Relaxed surfaces of Mn2Al2Si (P4/nmm)

Miller indices refer to the conventional cell with roughly a = 3.9 Å, c = 9.4 Å. A slab's termination, or an adsorbate's site, needn't be the most stable one. Unless it was free, the lattice is the bulk crystal's, which may come from another functional.

A (001) slab (8 Al, 8 Mn and 4 Si atoms, net moment 21.2 μB), relaxed in r2SCAN:
20
Lattice="3.8007 0 0 0 3.8007 0 0 0 31.1622" pbc="T T F"
Al 1.9 0 7.084
Si 0 1.9 7.206
Mn 0 0 8.944
Mn 1.9 1.9 8.944
Al 1.9 0 10.818
Al 0 1.9 10.834
Mn 0 0 12.652
Mn 1.9 1.9 12.652
Si 1.9 0 14.221
Al 0 1.9 14.463
Al 1.9 0 16.699
Si 0 1.9 16.941
Mn 0 0 18.511
Mn 1.9 1.9 18.511
Al 1.9 0 20.329
Al 0 1.9 20.344
Mn 0 0 22.218
Mn 1.9 1.9 22.218
Si 1.9 0 23.956
Al 0 1.9 24.078

A (112) slab (20 Al, 20 Mn and 10 Si atoms, net moment 54.5 μB), relaxed in r2SCAN:
50
Lattice="5.3749 0 0 0 10.9646 0 0 0 24.9827" pbc="T T F"
Si 4.031 2.206 7.207
Al 1.344 2.436 7.423
Mn 2.696 0.272 7.65
Mn 5.366 0.272 7.65
Al 1.344 9.043 7.73
Al 4.031 9.037 7.734
Mn 2.693 6.759 7.999
Mn 5.37 6.759 7.999
Al 4.031 4.476 8.257
Si 1.344 4.715 8.375
Si 1.344 0.958 9.589
Al 4.031 1.215 9.684
Mn 2.695 9.929 9.925
Mn 5.368 9.929 9.925
Al 1.344 7.721 10.142
Al 4.031 7.703 10.129
Mn 0.004 5.441 10.415
Mn 2.684 5.441 10.415
Al 1.344 3.206 10.625
Si 4.031 3.414 10.782
Si 4.031 10.628 11.87
Al 1.344 10.83 11.993
Mn 2.691 8.601 12.245
Mn 5.371 8.601 12.245
Al 1.344 6.352 12.488
Al 4.031 6.355 12.495
Mn 0.004 4.106 12.738
Mn 2.684 4.106 12.738
Al 4.031 1.878 12.99
Si 1.344 2.079 13.113
Si 1.344 9.293 14.201
Al 4.031 9.501 14.358
Mn 2.691 7.267 14.567
Mn 5.371 7.267 14.567
Al 4.031 4.986 14.841
Al 1.344 5.004 14.854
Mn 0.007 2.778 15.057
Mn 2.68 2.778 15.057
Al 1.344 0.528 15.298
Si 4.031 0.785 15.393
Si 4.031 7.992 16.607
Al 1.344 8.231 16.726
Mn 0.005 5.948 16.984
Mn 2.682 5.948 16.984
Al 1.344 3.67 17.248
Mn 0.009 1.471 17.333
Mn 2.679 1.471 17.333
Al 4.031 3.664 17.253
Al 4.031 10.272 17.56
Si 1.344 10.501 17.775

A (113) slab (24 Al, 24 Mn and 12 Si atoms, net moment 64.1 μB), relaxed in r2SCAN:
60
Lattice="5.3749 0 0 2.6875 12.5034 0 0 0 25.166" pbc="T T F"
Al 4.031 3.658 7.186
Mn 2.689 5.905 7.234
Mn 5.373 5.905 7.234
Si 1.344 3.849 7.258
Al 4.031 8.216 7.356
Al 6.719 8.22 7.356
Si 4.031 12.411 7.614
Mn 2.697 10.415 7.679
Mn 5.365 10.415 7.679
Al 4.031 0.119 7.777
Al 1.344 1.913 9.08
Si 4.031 2.114 9.297
Mn 2.672 4.194 9.394
Mn 5.391 4.194 9.394
Al 4.031 6.469 9.484
Al 6.719 6.482 9.505
Mn 2.691 8.703 9.69
Mn 5.372 8.703 9.69
Si 6.719 10.749 9.709
Al 4.031 10.955 9.864
Al 4.031 0.183 11.233
Si 1.344 0.378 11.397
Mn 2.682 2.436 11.363
Mn 5.381 2.436 11.363
Al 1.344 4.719 11.569
Al 4.031 4.725 11.583
Mn 2.689 6.969 11.727
Mn 5.374 6.969 11.727
Si 4.031 9.036 11.727
Al 6.719 9.217 11.88
Al 4.031 10.964 13.286
Mn 2.689 0.709 13.439
Mn 5.374 0.709 13.439
Si 6.719 11.144 13.439
Al 1.344 2.959 13.597
Al 4.031 2.952 13.583
Mn 2.682 5.242 13.803
Mn 5.381 5.242 13.803
Si 6.719 7.3 13.769
Al 4.031 7.494 13.933
Al 6.719 9.226 15.302
Si 4.031 9.432 15.456
Mn 2.684 11.478 15.476
Mn 5.378 11.478 15.476
Al 1.344 1.195 15.661
Al 4.031 1.208 15.682
Mn 2.672 3.483 15.772
Mn 5.391 3.483 15.772
Si 4.031 5.564 15.869
Al 1.344 5.765 16.086
Al 4.031 7.558 17.389
Mn 2.678 9.765 17.486
Mn 5.385 9.765 17.486
Si 6.719 7.77 17.552
Al 4.031 11.961 17.81
Al 6.719 11.965 17.81
Mn 2.689 1.773 17.932
Mn 5.373 1.773 17.932
Si 1.344 3.828 17.908
Al 4.031 4.02 17.98
